Relaxed structures from a DFT study of an O vacancy holding one H in amorphous InGaZnO4 of low density (5.24 g/cm³)

They can include metastable forms and reference structures, such as a clean host or a free molecule. Learned potentials proposed many of the starting structures, and made any amorphous part.

A periodic cell (Ga24HIn24O95Zn24, charge +1), relaxed in r2SCAN:
168
Lattice="13.4297 0 0 0 13.4297 0 0 0 13.4297" pbc="T T T"
In 11.539 0.227 0.024
In 7.788 5.192 0.092
Zn 4.304 5.979 0.149
O 8.857 9.756 0.263
O 5.286 10.263 0.259
O 7.078 1.783 0.398
O 12.648 2.373 0.75
O 11.423 8.011 0.785
O 10.054 1.581 0.934
Ga 9.621 11.243 1.131
O 2.305 0.072 1.415
O 1.938 3.023 1.501
O 8.728 6.395 1.451
In 9.572 8.215 1.615
Ga 4.646 11.201 1.642
O 5.123 13.044 1.745
O 12.648 13.084 1.67
In 13.274 8.104 1.791
O 7.709 4 1.912
O 3.663 5.421 1.856
In 0.669 1.205 2.015
H 2.426 11.717 1.951
Ga 6.687 2.542 2.067
Ga 3.542 3.648 2.225
O 2.917 10.896 2.18
O 8.602 12.338 2.167
In 11.332 2.813 2.312
O 10.682 10.466 2.407
Zn 9.356 0.61 2.495
Zn 3.713 0.831 2.603
O 4.915 2.473 2.632
O 1.747 7.813 2.569
O 6.013 10.777 2.839
Zn 12.39 11.518 2.834
O 10.837 4.64 3.035
Zn 8.906 5.114 2.952
O 0.002 9.855 3.033
O 7.584 1.29 3.109
In 6.761 12.731 3.087
O 12.105 7.271 3.407
Zn 1.971 9.587 3.381
In 2.378 6.082 3.459
O 8.693 8.529 3.456
O 13.025 2.18 3.655
O 0.5 4.94 3.695
O 2.11 1.4 3.807
O 10.401 1.537 3.789
O 3.002 3.97 4.018
Ga 12.156 5.523 3.993
Zn 9.624 10.21 3.994
Ga 1.235 3.2 4.243
Ga 6.498 9.808 4.285
O 6.165 8.051 4.546
O 12.224 12.599 4.515
Ga 11.92 0.96 4.684
O 8.05 5.567 4.65
Ga 7.906 7.384 4.704
In 12.639 8.679 4.825
Zn 7.968 1.347 4.987
O 7.992 10.729 5.003
O 3.404 6.668 5.135
O 2.885 9.502 5.146
O 6.558 13.178 5.113
Zn 4.385 3.224 5.206
Ga 2.68 0.279 5.282
O 10.971 9.823 5.381
Zn 4.469 8.303 5.526
Zn 3.498 11.397 5.476
O 6.507 2.631 5.574
O 5.354 10.513 5.661
O 4.083 1.43 5.822
O 11.873 5.534 5.828
O 0.288 10.167 5.889
O 1.077 3.566 6.036
O 0.6 7.503 5.952
In 7.505 4.299 6.245
Ga 6.758 11.623 6.242
O 8.597 7.96 6.301
In 12.178 11.495 6.28
Ga 5.725 0.998 6.504
O 11.863 1.43 6.465
Ga 1.607 9.034 6.461
O 1.42 0.568 6.627
O 8.614 0.798 6.641
O 4.688 4.451 6.731
In 0.358 5.483 6.687
Ga 3.568 5.909 6.776
O 9.382 3.723 6.939
In 9.452 9.823 6.894
Zn 10.073 1.952 7.123
In 0.233 2.211 7.317
Zn 10.952 4.673 7.327
O 10.356 11.686 7.307
O 4.568 7.44 7.431
O 3.03 11.538 7.502
O 5.841 12.748 7.453
O 7.165 5.64 7.803
O 2.099 5.713 7.845
O 7.799 10.923 7.753
O 12.694 4.04 8.101
In 8.881 6.9 8.058
O 12.992 11.937 8.129
In 8.863 12.838 8.141
O 5.77 1.801 8.232
O 2.066 8.861 8.203
Zn 4.899 3.473 8.345
Ga 4.632 11.67 8.315
In 1.465 12.687 8.282
Ga 5.995 6.904 8.437
O 10.107 8.605 8.467
Zn 11.98 13.428 8.586
O 10.332 0.84 8.872
Zn 1.322 7.224 8.901
O 5.284 10.047 8.864
O 0.177 1.092 9.061
O 12.978 6.654 9.104
O 7.399 7.978 9.141
O 10.205 5.735 9.185
In 3.761 8.694 9.403
Ga 5.921 0.655 9.659
In 7.229 10.03 9.655
O 7.53 13.146 9.728
In 11.312 7.664 9.755
O 4.597 12.725 9.845
O 4.399 4.042 10.014
In 12.62 4.802 10.052
O 5.146 6.973 10.095
O 1.756 12.574 10.381
Zn 3.613 5.693 10.543
O 2.456 7.256 10.475
Zn 10.524 1.679 10.56
O 11.01 3.57 10.811
O 8.791 10.989 10.771
Zn 0.585 0.697 10.894
Ga 3.349 11.95 11.021
Zn 6.926 7.238 11.056
O 3.533 10.08 11.117
O 5.908 1.558 11.245
Ga 9.812 5.054 11.171
O 11.438 8.932 11.408
Ga 8.322 12.729 11.366
O 11.403 6.178 11.511
O 12.14 0.995 11.632
O 8.395 6.196 11.636
O 6.438 9.114 11.586
O 0.188 4.139 11.718
O 9.217 0.872 11.783
In 4.956 3.346 11.895
Zn 10.175 10.248 11.925
O 1.534 1.562 12.306
Zn 12.288 2.895 12.33
O 3.218 4.794 12.327
Zn 2.02 7.579 12.327
Ga 4.665 9.228 12.332
O 9.054 3.81 12.55
Ga 12.021 7.588 12.563
O 3.851 12.7 12.61
O 7.122 12.308 12.672
In 1.712 3.57 12.941
O 5.852 4.98 12.888
O 3.827 7.744 12.95
In 5.705 0.371 13.04
Zn 7.134 10.375 13.027
Ga 8.74 2.09 13.098
O 0.353 7.622 13.146
O 10.453 11.903 13.06
Ga 2.836 0.689 13.201
O 4.182 1.975 13.348

A periodic cell (Ga24HIn24O95Zn24, charge +1), relaxed in HSE06:
168
Lattice="13.4297 0 0 0 13.4297 0 0 0 13.4297" pbc="T T T"
In 11.556 0.218 0.037
In 7.765 5.162 0.076
Zn 4.289 5.979 0.158
O 8.848 9.77 0.283
O 5.288 10.257 0.267
O 7.092 1.759 0.403
O 12.658 2.384 0.767
O 11.396 8.001 0.805
O 10.073 1.58 0.918
Ga 9.624 11.25 1.146
O 2.306 0.088 1.405
O 8.689 6.383 1.417
O 1.95 3.024 1.479
In 9.523 8.192 1.572
Ga 4.658 11.2 1.647
O 5.131 13.037 1.748
O 12.677 13.094 1.665
In 13.256 8.112 1.798
O 7.692 3.994 1.9
O 3.659 5.422 1.87
H 2.437 11.715 1.946
In 0.681 1.216 2.015
Ga 6.682 2.533 2.059
O 8.58 12.366 2.127
Ga 3.535 3.651 2.228
O 2.928 10.9 2.178
In 11.35 2.807 2.319
O 10.685 10.524 2.434
Zn 9.341 0.635 2.479
Zn 3.715 0.828 2.603
O 4.91 2.476 2.606
O 1.727 7.798 2.563
O 6.016 10.783 2.849
Zn 12.4 11.533 2.845
Zn 8.9 5.11 2.929
O 10.844 4.632 3.022
O -0.001 9.848 3.035
O 7.576 1.295 3.117
In 6.767 12.733 3.081
In 2.365 6.077 3.447
O 12.134 7.264 3.42
O 8.739 8.487 3.445
Zn 1.973 9.574 3.365
O 13.036 2.177 3.655
O 0.504 4.933 3.696
O 2.103 1.403 3.807
O 10.43 1.523 3.767
O 2.994 3.965 4.014
Ga 12.159 5.515 3.988
Zn 9.642 10.165 4.004
Ga 1.233 3.196 4.247
Ga 6.491 9.815 4.295
O 6.185 8.054 4.538
O 12.247 12.603 4.542
O 8.064 5.567 4.646
Ga 11.934 0.96 4.688
Ga 7.924 7.384 4.707
In 12.645 8.671 4.829
Zn 7.949 1.34 5.001
O 7.997 10.706 5.004
O 3.385 6.647 5.123
O 2.882 9.484 5.142
O 6.573 13.169 5.107
Zn 4.367 3.238 5.228
Ga 2.674 0.284 5.285
O 10.981 9.802 5.403
Zn 4.467 8.271 5.498
Zn 3.494 11.384 5.484
O 6.534 2.639 5.621
O 5.362 10.513 5.663
O 4.106 1.423 5.775
O 11.886 5.516 5.821
O 0.285 10.151 5.891
O 1.069 3.563 6.038
O 0.584 7.501 5.973
In 7.558 4.301 6.242
Ga 6.769 11.618 6.237
O 8.624 7.954 6.302
In 12.182 11.477 6.283
Ga 5.715 0.992 6.507
O 11.887 1.449 6.462
Ga 1.606 9.025 6.46
O 8.665 0.758 6.618
O 1.469 0.61 6.671
In 0.362 5.473 6.67
O 4.637 4.443 6.755
Ga 3.548 5.913 6.774
In 9.464 9.815 6.911
O 9.407 3.717 6.95
Zn 10.086 1.94 7.128
In 0.241 2.222 7.331
Zn 10.969 4.685 7.345
O 10.375 11.66 7.332
O 4.569 7.428 7.404
O 5.84 12.74 7.435
O 3.035 11.542 7.519
O 2.076 5.728 7.834
O 7.169 5.654 7.772
O 7.81 10.924 7.752
O 12.716 4.063 8.122
In 8.871 6.912 8.067
O 13.017 11.952 8.103
In 8.884 12.83 8.132
O 5.727 1.783 8.233
O 2.082 8.852 8.195
Ga 4.64 11.669 8.313
In 1.479 12.694 8.281
Zn 4.86 3.455 8.357
Ga 5.987 6.902 8.413
O 10.088 8.608 8.494
Zn 11.999 0.003 8.581
O 10.341 0.825 8.878
Zn 1.314 7.23 8.907
O 5.282 10.047 8.874
O 0.171 1.107 9.066
O 7.383 7.978 9.13
O 10.201 5.755 9.174
O 12.975 6.677 9.188
In 3.756 8.701 9.409
In 7.225 10.02 9.644
Ga 5.919 0.655 9.661
O 7.539 13.17 9.697
In 11.295 7.668 9.772
O 4.61 12.716 9.845
O 4.378 4.039 10.027
In 12.611 4.814 10.071
O 5.136 6.975 10.065
O 1.766 12.579 10.37
O 2.457 7.275 10.479
Zn 10.526 1.675 10.565
Zn 3.609 5.702 10.56
O 11.001 3.581 10.81
O 8.764 10.993 10.771
Zn 0.592 0.703 10.894
Zn 6.912 7.238 11.041
Ga 3.354 11.954 11.018
O 3.54 10.085 11.12
O 5.909 1.564 11.24
Ga 9.805 5.053 11.184
Ga 8.293 12.741 11.339
O 11.416 8.935 11.416
O 11.37 6.19 11.531
O 8.362 6.162 11.619
O 6.429 9.111 11.581
O 12.14 1 11.657
O 0.173 4.15 11.732
O 9.206 0.863 11.774
In 4.943 3.345 11.889
Zn 10.184 10.289 11.915
O 1.556 1.58 12.288
Zn 12.281 2.9 12.345
O 3.205 4.793 12.336
Zn 2 7.621 12.325
Ga 4.663 9.23 12.34
O 9.044 3.798 12.55
Ga 11.998 7.601 12.577
O 7.093 12.314 12.635
O 3.85 12.717 12.598
In 1.703 3.575 12.932
O 5.834 4.967 12.887
O 3.816 7.751 12.95
In 5.703 0.379 13.031
Zn 7.13 10.385 13.01
Ga 8.745 2.075 13.094
O 10.48 11.898 13.084
Ga 2.841 0.702 13.198
O 0.328 7.662 13.153
O 4.198 1.97 13.33
